Computed properties of BaCoSeSO8 (Cm)

BaCoSeSO8 was modelled from BaCoS2O8 (C2/m; itself a constructed crystal) by replacing 50% of the S by Se in an ordered pattern. Relaxed with PBEsol (GPAW) in place of PBEsol (VASP), this cell has proportions that differ by 3%, so its geometry is uncertain.

Method
Structure relaxed by r2SCAN in the program VASP. Also run on that structure: the hybrid HSE06 (VASP).

Computing times, on virtual CPUs of a shared Intel Xeon server
Method | k-points | One run
r2SCAN (VASP) | 6×6×4 | not given
TM (VASP) | 6×6×4 | not given
B3PW91 (VASP) | 4×4×2 | not given
HSE06 (VASP) | 4×4×2 | not given
PBEsol+DMFT (w2dynamics) | 8×8×4 | 11 min on 8 CPUs
One run is the wall time to compute the 12-atom cell from scratch, at fixed geometry with those k-points, plus any analysis of its bands, orbitals and charges, which differs between methods. DMFT's k-points and times are for primitive cells, which can have fewer atoms, and one run covers its bands and all the iterations of its loop.

The formation energy's elemental references include the S8 molecule. The spins were started parallel, and another order may lie lower. A review of the runs doubts the band gap from PBEsol (VASP), as the run may have ended in a false, metastable or unconverged electronic or spin state.

Properties
Property | r2SCAN | HSE06
Band gap (eV) | 1.73 | 4.61
Formation energy (eV/atom) | −1.675 | n/a
Spin moment per atom (μB) | 0.25 | 0.25
Volume per atom (Å³) | 14.34 | n/a

In r2SCAN the valence edge is mainly Co d; the conduction edge is mainly Co d. In GPAW, PBEsol gives a band gap of 0.31 eV (while in VASP it gives 0.00 eV). PBEsol in the program VASP disagrees on the band gap, giving 0.00 eV. Local-orbital WC in the program SIESTA disagrees on the band gap, giving 0.24 eV. mBJ in the program VASP has no result, as it failed a test of convergence. The Bethe-Salpeter method HSE06+BSE in the program VASP has no result, as its attraction between an electron and a hole came out nearly as large as the gap, or larger. Dynamical mean-field theory (PBEsol+DMFT in w2dynamics; U = 8.1 eV and J = 0.88 eV on Co d; a static U of 8 eV on O p and 3 eV on S p and 3 eV on Se p) describes the paramagnet at 600 K. Such results depend on U and J, and a gap is typically 0.6 eV off. The paramagnet is an insulator, whose states are 90% Co d just below the gap and 13% just above. It has a gap of about 3.8 eV and unscreened d moments of up to 2.9 μB.

Stability
At 0 K, the machine-learned potential PET-OMat-S finds no imaginary vibration in a supercell of 48 atoms. Its r2SCAN energy of mixing from BaCoS2O8 and BaCoSe2O8 in the C2/m structure is +5 meV/atom.

Structure
data_BaCoSeSO8
_symmetry_space_group_name_H-M 'Cm'
_symmetry_Int_Tables_number 8
_cell_length_a 8.182
_cell_length_b 5.398
_cell_length_c 7.84
_cell_angle_alpha 90
_cell_angle_beta 96.29
_cell_angle_gamma 90
loop_
_atom_site_label
_atom_site_fract_x
_atom_site_fract_y
_atom_site_fract_z
O1 0.2393 0 0.5373
O2 0.7533 0 0.4334
O3 0.3096 0 0.8992
O4 0.683 0 0.1207
O5 0.018 0.2755 0.3021
O6 0.4926 0.2517 0.7013
Se1 0.3763 0 0.7063
S1 0.6218 0 0.292
Co1 0.9976 0 0.4958
Ba1 0.998 0 0.0085